Relaxed point defects in HfTiO4 (I41md)

Each is one defect in a periodic cell, named by the atoms that it adds and removes. Nearby atoms may have rearranged, and its site needn't be the most stable one. Unless it was free, the lattice is the bulk crystal's, which may come from another functional.

One interstitial H atom (HHf16O64Ti16, charge +1), loosely relaxed in r2SCAN:
97
Lattice="6.6781 -6.6781 6.1773 6.6781 6.6781 6.1773 -6.6781 -6.6781 6.1773" pbc="T T T"
O 1.307 -0.005 1.64
Ti 0.119 -0.196 3.096
O 0.023 -2.07 3.154
O 1.302 -0.005 4.552
Hf 3.383 0.005 4.641
Ti -0.029 -3.367 4.687
O 2.029 -3.352 4.714
O -2.019 -3.343 4.708
O 4.657 -3.339 4.706
O 4.635 3.346 4.728
O -0.008 -4.619 6.117
O 0.008 -2.054 6.093
Hf -6.644 -6.667 6.178
Hf 0.044 -6.653 6.198
Ti -3.372 -3.376 6.191
Ti 3.329 -3.333 6.193
Hf 6.665 0.009 6.183
Ti 3.427 3.358 6.222
O -3.335 -5.363 6.255
O 3.36 -5.371 6.261
O 3.339 -1.315 6.253
O 3.35 1.31 6.257
O 2.039 -3.351 7.64
O -2.052 -3.334 7.647
Ti -3.233 -6.696 7.737
Ti 3.457 -6.677 7.735
Hf -0.018 -3.321 7.743
O 4.619 -3.319 7.663
Hf 6.667 -3.256 7.681
Ti 3.306 0.015 7.727
O 4.639 3.34 7.661
Hf 6.721 3.297 7.706
O -1.308 -6.679 7.785
O 1.312 -6.656 7.821
O 5.37 -6.737 7.784
O 1.314 0.008 7.79
O 5.376 -0.008 7.803
O 7.997 0.002 7.794
O -3.325 -7.969 9.196
O 3.336 -7.966 9.195
O -3.322 -5.396 9.197
O 3.445 -5.379 9.207
O 3.331 -1.279 9.197
O 3.351 1.288 9.195
Hf 3.315 -10.017 9.286
O 0.014 -8.713 9.346
Ti 0.082 -6.673 9.283
O 6.481 -4.703 9.323
O -0.002 -4.643 9.339
Hf -3.306 -3.347 9.267
Hf 3.296 -3.308 9.268
O 0.006 -2.019 9.343
Ti -0.016 -0.028 9.276
Ti 6.658 0.038 9.276
O 6.681 2.007 9.342
Hf 9.993 3.33 9.268
O 6.696 -2.041 9.356
H 5.528 -4.86 9.5
O -1.268 -6.681 10.739
O 1.306 -6.662 10.741
O 5.412 -6.706 10.724
O 1.296 0.001 10.737
O 7.971 0.001 10.744
Ti -0.053 -10.031 10.807
Hf 3.374 -6.7 10.826
O 8.674 -3.358 10.846
Ti 0.065 -3.334 10.823
Hf 3.348 -0.004 10.819
O 5.409 -0.007 10.753
Hf 10.024 0.006 10.816
O 2.035 -10.022 10.905
O 2.006 -3.342 10.885
O 4.631 -3.338 10.875
Ti 6.797 -3.215 10.885
O -0.013 -11.294 12.3
O 0 -8.714 12.269
O -0.004 -4.628 12.271
O 6.68 -4.608 12.272
O 0.009 -2.06 12.289
O 6.694 -2.039 12.315
O 3.335 -7.996 12.443
Hf 6.66 -6.653 12.357
O 3.361 -5.366 12.425
Ti 3.428 -3.36 12.36
O 3.35 -1.311 12.437
O 10.013 -1.325 12.426
O 2.062 -3.351 13.826
O 4.642 -3.339 13.83
O 8.739 -3.346 13.828
O 2.034 -10.049 13.854
Ti 3.305 -6.693 13.91
Hf 6.706 -3.377 13.937
O 5.382 -6.68 13.979
O 3.339 -7.967 15.372
O 3.353 -5.395 15.372
O 6.681 -4.654 15.541
O 5.404 -6.686 16.921

One interstitial H atom (HHf16O64Ti16, charge -1), loosely relaxed in r2SCAN:
97
Lattice="6.6781 -6.6781 6.1773 6.6781 6.6781 6.1773 -6.6781 -6.6781 6.1773" pbc="T T T"
O 1.331 0.089 1.579
Hf -3.149 -3.332 3.102
Hf 3.276 -3.313 3.088
O 0.407 -1.896 3.114
Ti 0.12 -0.023 3.097
H -1.273 -2.937 3.195
Ti -0.171 -3.311 4.575
Hf 3.363 0.002 4.632
O 1.31 0.098 4.604
O 2.029 -3.361 4.741
O 4.619 -3.326 4.695
O 4.666 3.347 4.671
O -2.096 -3.494 4.924
O -0.011 -4.615 6.068
Ti 3.308 -3.309 6.135
O -0.042 -2.046 6.057
Hf 0.017 -6.667 6.171
O -3.39 -5.392 6.266
O 3.361 -5.388 6.27
O 3.343 -1.312 6.251
O 3.302 1.293 6.258
O 4.591 3.273 7.472
O 2.02 -3.329 7.641
Ti 3.405 -6.657 7.721
Ti -3.307 -6.635 7.713
O -2.083 -3.321 7.664
Hf -0.032 -3.347 7.683
O 4.601 -3.339 7.659
Hf 6.62 -3.32 7.72
Ti 3.316 0.025 7.716
O -1.307 -6.656 7.787
O 1.309 -6.669 7.805
O 5.378 -6.719 7.794
O 1.307 0 7.788
O 5.373 0.014 7.79
O 8.002 -0.009 7.782
Hf 6.609 3.389 7.761
O -3.359 -7.952 9.193
O 3.368 -7.984 9.202
O -3.318 -5.387 9.194
O 3.349 -5.393 9.184
Hf 3.288 -3.323 9.244
O 3.331 -1.281 9.195
O 3.363 1.3 9.185
O -0.019 -8.683 9.346
Ti 0.032 -6.648 9.259
O -0.004 -4.639 9.326
O 6.657 -4.62 9.348
Hf 10.009 -3.329 9.279
O -0.002 -2.011 9.317
O 6.66 -2.011 9.34
Ti -0.009 -0.063 9.267
Ti 6.675 0.017 9.264
O 6.778 1.989 9.315
O 1.299 -6.66 10.731
O 5.413 -6.732 10.705
O -1.279 -6.649 10.743
O 1.286 0.007 10.726
O 5.392 0.022 10.733
O 7.971 -0.014 10.739
Ti 0.03 -10.021 10.781
O 2.025 -10.003 10.847
Hf 3.359 -6.668 10.801
Ti -0.102 -3.351 10.844
Ti 6.59 -3.343 10.792
Hf 3.338 0.006 10.807
Hf 10.011 0.007 10.809
O 2.034 -3.338 10.892
O 4.645 -3.333 10.86
O 8.685 -3.347 10.869
Hf 0.009 -13.332 12.348
O -0.023 -11.288 12.275
O 0.005 -8.712 12.286
Hf 0 -6.67 12.35
O 0.005 -4.6 12.298
O 6.643 -4.614 12.296
O -0.005 -2.036 12.284
O 6.671 -2.039 12.292
Ti 3.22 -9.97 12.397
O 3.311 -7.999 12.413
Hf 6.657 -6.66 12.353
O 3.369 -5.381 12.423
Ti 3.279 -3.306 12.352
Ti 9.859 -3.309 12.388
O 3.345 -1.315 12.416
O 9.988 -1.317 12.42
O 2.027 -3.366 13.783
O 4.599 -3.326 13.845
O 2.007 -10.036 13.871
Ti 3.315 -6.649 13.907
Hf 6.63 -3.32 13.909
O 8.729 -3.329 13.878
O 5.361 -6.68 13.976
O 3.334 -7.956 15.371
O 3.326 -5.387 15.362
O 6.664 -4.628 15.528
O 5.388 -6.679 16.909
